Relaxed structures from a DFT study of a free-standing 0.71 nm thick (111) film of Al3Sc (Pm-3m); 3 atomic layers, with 3.5 N atoms/nm² adsorbed in an ordered layer on the top face

They can include metastable forms, forms that only their symmetry keeps from distorting, and reference structures, such as a clean host or a free molecule. Many lattices were held, and may come from another functional.

A film (9 Al, 1 N and 3 Sc atoms), relaxed in PBEsol:
13
Lattice="5.7793 0 0 2.8897 5.005 0 0 0 19.7" pbc="T T F"
Al 1.424 0.825 7.434
Al 4.35 0.824 7.434
Al 2.887 3.359 7.433
Sc 5.777 3.338 7.561
Al 5.776 1.671 9.889
Al 4.332 4.17 9.888
Al 7.219 4.17 9.889
Sc 2.886 1.669 10.064
Sc 5.776 0 12.216
Al 4.483 2.591 12.306
Al 7.068 2.59 12.305
Al 5.775 4.83 12.305
N 2.887 1.668 12.468

A film (9 Al, 1 N and 3 Sc atoms), relaxed in PBEsol:
13
Lattice="5.7793 0 0 2.8897 5.005 0 0 0 19.7" pbc="T T F"
Al 4.481 0.748 7.437
Al 1.609 0.727 7.49
Al 3.064 3.244 7.49
Sc 5.939 3.243 7.483
Al 5.967 1.549 9.8
Al 7.421 4.066 9.799
Al 4.53 4.058 9.892
Sc 3.104 1.544 10.082
Al 7.212 2.507 12.119
Sc 8.667 5.003 12.224
Al 4.406 2.592 12.64
Al 5.734 4.898 12.643
N 4.284 0.861 13.203

A film (9 Al, 1 N and 3 Sc atoms), relaxed in PBEsol:
13
Lattice="5.7793 0 0 2.8897 5.0051 0 0 0 19.7" pbc="T T F"
Al 1.433 0.833 7.409
Al 4.39 0.801 7.398
Al 2.884 3.346 7.409
Sc 5.793 3.328 7.51
Al 5.807 1.64 9.842
Al 4.343 4.165 9.774
Al 7.262 4.16 9.841
Sc 2.933 1.642 9.926
Al 7.209 2.51 12.125
Sc 3.009 4.934 12.236
Al 4.44 2.393 12.479
Al 5.925 4.963 12.48
N 4.489 4.079 13.203

A film (9 Al, 1 N and 3 Sc atoms), relaxed in r2SCAN:
13
Lattice="5.7793 0 0 2.8897 5.0051 0 0 0 19.7" pbc="T T F"
Al 1.43 0.699 7.447
Al 4.389 0.732 7.447
Al 2.938 3.246 7.447
Sc 5.811 3.229 7.526
Al 7.273 4.073 9.798
Al 5.8 1.547 9.887
Al 4.349 4.061 9.887
Sc 2.895 1.545 9.976
Al 4.411 2.421 12.164
Sc 2.821 4.839 12.287
Al 1.391 2.298 12.56
Al 5.685 4.871 12.56
N 7.113 3.981 13.26

A film (9 Al, 1 N and 3 Sc atoms), relaxed in PBEsol:
13
Lattice="5.7793 0 0 2.8897 5.0051 0 0 0 19.7" pbc="T T F"
Al 1.363 0.813 7.402
Sc 5.676 3.303 7.443
Al 4.224 0.787 7.458
Al 2.771 3.303 7.458
Al 5.645 1.607 9.756
Al 4.191 4.124 9.756
Al 7.082 4.115 9.866
Sc 2.73 1.602 10.071
Al 4.43 2.584 12.082
Sc 0.081 0.072 12.184
Al 7.236 2.674 12.62
Al 5.911 4.969 12.62
N 1.578 0.937 13.157

A film (9 Al, 1 N and 3 Sc atoms), relaxed in r2SCAN:
13
Lattice="5.7793 0 0 2.8897 5.0051 0 0 0 19.7" pbc="T T F"
Al 1.352 0.806 7.404
Sc 5.655 3.291 7.387
Al 4.188 0.784 7.453
Al 2.75 3.274 7.453
Al 5.611 1.588 9.715
Al 4.159 4.104 9.715
Al 7.051 4.097 9.871
Sc 2.699 1.584 10.142
Al 4.491 2.618 12.052
Sc 0.111 0.09 12.176
Al 7.265 2.71 12.684
Al 5.957 4.976 12.684
N 1.631 0.967 13.137
